Relaxed point defects in MgAl2GeN4 (I-42m)

Each is one defect in a periodic cell, named by the atoms that it adds and removes. Nearby atoms may have rearranged, and its site needn't be the most stable one. Unless it was free, the lattice is the bulk crystal's, which may come from another functional.

One interstitial K atom (Al20Ge10KMg10N40, charge +1), loosely relaxed in r2SCAN:
81
Lattice="-4.5015 0 8.7155 -9.0029 4.5015 0 -6.7522 -6.7522 -4.3577" pbc="T T T"
N -8.031 -5.616 -3.197
N -10.063 -3.453 -3.178
N -12.459 -1.058 -3.129
Al -6.951 -4.535 -2.179
Al -13.513 -2.466 -2.18
Al -9.001 -2.255 -2.166
Al -11.06 0.02 -2.203
Al -11.237 -4.521 -2.146
Mg -13.503 -0.017 -1.791
N -14.814 -1.333 -1.287
N -12.199 1.304 -1.297
N -7.812 1.199 -1.159
N -10.185 -5.706 -1.121
N -12.273 -3.332 -1.092
N -7.823 -3.288 -1.108
N -10.184 -1.215 -1.117
N -5.735 -1.174 -1.114
Mg -8.97 -4.539 0.029
Ge -15.772 -2.296 0.025
Mg -9.025 0.042 0.008
Mg -4.521 0.008 0.033
Ge -6.747 2.208 -0.007
Ge -11.248 2.272 0.014
Mg -13.485 -4.509 0.06
Ge -11.168 -2.323 0.076
Ge -6.829 -2.178 0.069
Mg -9.006 4.484 0.05
K -13.508 -0.016 0.514
N -7.825 3.22 1.13
N -10.092 -3.384 1.201
N -14.684 -3.3 1.182
N -16.774 -1.207 1.183
N -3.34 -1.222 1.157
N -7.889 -1.096 1.183
N -10.237 1.189 1.161
N -5.698 1.204 1.177
N -5.986 -3.027 1.447
N -12.016 -1.492 1.464
Al -11.223 -4.505 2.233
Al -17.988 -2.264 2.202
Al -8.989 -2.229 2.228
Al -6.772 0.036 2.219
Al -2.289 -0.049 2.214
Al -9.033 2.229 2.196
Al -13.451 -2.347 2.282
Al -4.561 -2.165 2.266
Al -15.824 0.038 2.267
Al -11.167 -0.047 2.266
N -16.951 -3.45 3.244
N -14.548 -1.054 3.202
N -12.454 1.046 3.169
N -7.95 1.106 3.244
N -10.081 3.417 3.237
N -10.048 -5.593 3.257
N -12.432 -3.532 3.322
N -7.991 -3.437 3.319
N -9.985 -1.046 3.326
N -5.563 -0.958 3.294
Ge -9.033 -4.517 4.345
Ge -13.466 -0.008 4.33
Ge -13.551 -4.541 4.394
Mg -15.747 -2.256 4.38
Mg -11.242 -2.257 4.381
Mg -6.742 -2.215 4.386
Ge -4.492 0.049 4.418
Ge -8.972 0.063 4.4
Mg -11.281 2.237 4.377
N -12.452 -1.062 5.51
N -7.907 -0.967 5.524
N -14.48 1.078 5.467
N -10.067 1.071 5.536
N -12.437 3.472 5.528
N -10.064 -3.475 5.611
N -5.528 1.086 5.573
Al -8.99 -2.055 6.53
Al -11.272 0.01 6.539
Al -13.483 2.284 6.546
Al -6.721 0.035 6.582
Al -9.011 2.256 6.562
N -5.683 -1.186 7.593
N -7.832 1.194 7.585

One interstitial K atom (Al20Ge10KMg10N40, charge -1), loosely relaxed in r2SCAN:
81
Lattice="-4.5015 0 8.7155 -9.0029 4.5015 0 -6.7522 -6.7522 -4.3577" pbc="T T T"
N -7.999 -5.468 -3.208
N -10.076 -3.446 -3.207
Al -11.281 -0.123 -2.337
Al -11.253 -4.5 -2.156
Al -6.798 -4.474 -2.223
Al -13.465 -2.292 -2.236
Al -9.006 -2.264 -2.176
N -12.639 0.839 -1.778
N -14.833 -1.333 -1.28
N -10.204 -1.202 -1.161
N -5.694 -1.236 -1.157
N -7.795 1.165 -1.153
N -12.299 -3.29 -1.125
N -7.807 -3.301 -1.12
N -10.212 -5.632 -1.043
Mg -13.724 -0.23 -0.186
Mg -13.467 -4.483 0.049
Ge -15.79 -2.277 0.045
Ge -11.239 -2.238 0.007
Ge -6.748 -2.248 0.019
Mg -9.011 0.01 0.013
Mg -4.481 -0.031 0.008
Ge -6.717 2.204 -0.013
Mg -8.995 -4.462 0.077
K -12.264 1.293 0.341
Ge -10.515 2.993 0.616
N -12.317 -1.186 1.137
N -7.707 3.256 1.136
N -14.699 -3.303 1.164
N -10.204 -3.264 1.192
N -5.701 -3.318 1.163
N -16.793 -1.186 1.189
N -7.79 -1.194 1.174
N -5.676 1.169 1.166
N -3.364 -1.041 1.347
N -10.053 1.156 1.308
Al -11.257 -4.495 2.192
Al -18.012 -2.27 2.18
Al -13.507 -2.248 2.161
Al -8.977 -2.248 2.216
Al -15.751 0.008 2.219
Al -6.747 0.008 2.219
Al -4.552 -2.18 2.311
Al -11.181 -0.024 2.262
Al -2.233 0.092 2.301
Al -8.919 2.296 2.277
N -16.96 -3.511 3.15
N -10.034 -5.537 3.167
N -12.497 -3.454 3.167
N -7.936 -3.445 3.242
N -14.538 -1.064 3.196
N -12.45 1.037 3.215
N -10.026 -1.075 3.252
N -5.611 -1.038 3.317
N -7.894 1.074 3.28
N -10.089 3.429 3.353
Ge -13.535 -4.488 4.342
Mg -15.732 -2.339 4.25
Mg -11.321 -2.253 4.284
Mg -11.142 -6.645 4.408
Ge -8.999 -4.514 4.375
Ge -13.487 -0.029 4.351
Ge -8.986 0.015 4.368
Ge -4.515 0.02 4.419
Mg -11.286 2.226 4.403
Mg -6.787 -2.28 4.478
N -10.221 -3.477 5.348
N -16.949 -1.232 5.329
N -12.446 -1.084 5.502
N -7.994 -1.034 5.514
N -14.522 0.994 5.487
N -10.07 1.025 5.505
N -12.471 3.435 5.524
N -5.564 1.062 5.55
Al -9.108 -2.304 6.383
Al -11.252 -0.033 6.537
Al -6.774 -0.024 6.545
Al -13.523 2.209 6.545
Al -9.007 2.213 6.511
N -5.71 -1.221 7.487
N -7.819 1.19 7.563

One interstitial K atom (Al20Ge10KMg10N40, atomic moments summing to 0.7 μB), loosely relaxed in r2SCAN:
81
Lattice="-4.5015 0 8.7155 -9.0029 4.5015 0 -6.7522 -6.7522 -4.3577" pbc="T T T"
N -7.999 -5.537 -3.217
N -10.061 -3.459 -3.203
Al -11.289 -0.126 -2.343
Al -11.262 -4.488 -2.153
Al -6.8 -4.489 -2.232
Al -13.481 -2.29 -2.242
Al -9.003 -2.261 -2.177
N -12.653 0.826 -1.778
N -14.837 -1.335 -1.288
N -10.208 -1.196 -1.162
N -5.69 -1.234 -1.156
N -7.798 1.164 -1.151
N -12.314 -3.286 -1.129
N -7.806 -3.31 -1.13
N -10.232 -5.616 -1.025
Mg -13.742 -0.237 -0.178
Ge -15.788 -2.279 0.027
Ge -11.247 -2.232 0.001
Ge -6.751 -2.249 0.009
Mg -9.01 0.011 0.01
Mg -4.486 -0.024 0.008
Ge -6.732 2.205 -0.015
Mg -13.455 -4.487 0.066
Mg -8.996 -4.449 0.086
K -12.263 1.277 0.327
Ge -10.555 2.96 0.62
N -12.314 -1.178 1.143
N -7.768 3.254 1.132
N -14.707 -3.303 1.157
N -10.214 -3.256 1.187
N -5.694 -3.309 1.159
N -16.789 -1.193 1.172
N -7.792 -1.192 1.168
N -5.684 1.181 1.168
N -3.301 -1.034 1.34
N -10.043 1.215 1.315
Al -11.255 -4.488 2.189
Al -18.002 -2.265 2.176
Al -13.511 -2.246 2.165
Al -8.979 -2.247 2.209
Al -15.749 0.006 2.213
Al -6.741 0.001 2.213
Al -4.539 -2.195 2.31
Al -11.188 -0.014 2.273
Al -2.264 0.135 2.347
Al -8.874 2.262 2.325
N -10.019 -5.525 3.147
N -16.966 -3.51 3.159
N -12.503 -3.462 3.17
N -7.935 -3.444 3.231
N -14.538 -1.058 3.199
N -10.018 -1.06 3.243
N -12.446 1.045 3.218
N -5.589 -1.037 3.295
N -7.871 1.052 3.302
N -10.089 3.427 3.296
Ge -13.534 -4.503 4.341
Mg -15.724 -2.343 4.254
Mg -11.323 -2.247 4.275
Mg -11.119 -6.628 4.362
Ge -8.994 -4.509 4.37
Ge -13.491 -0.021 4.356
Ge -8.977 0.003 4.386
Ge -4.521 0.016 4.429
Mg -11.28 2.228 4.403
Mg -6.783 -2.28 4.45
N -10.231 -3.483 5.338
N -16.957 -1.242 5.323
N -12.447 -1.077 5.5
N -7.976 -1.049 5.526
N -14.529 1.011 5.494
N -10.064 1.026 5.504
N -12.47 3.433 5.529
N -5.566 1.047 5.567
Al -9.115 -2.314 6.381
Al -11.251 -0.032 6.537
Al -9.01 2.215 6.517
Al -6.78 -0.022 6.562
Al -13.515 2.206 6.554
N -5.683 -1.195 7.557
N -7.825 1.186 7.567
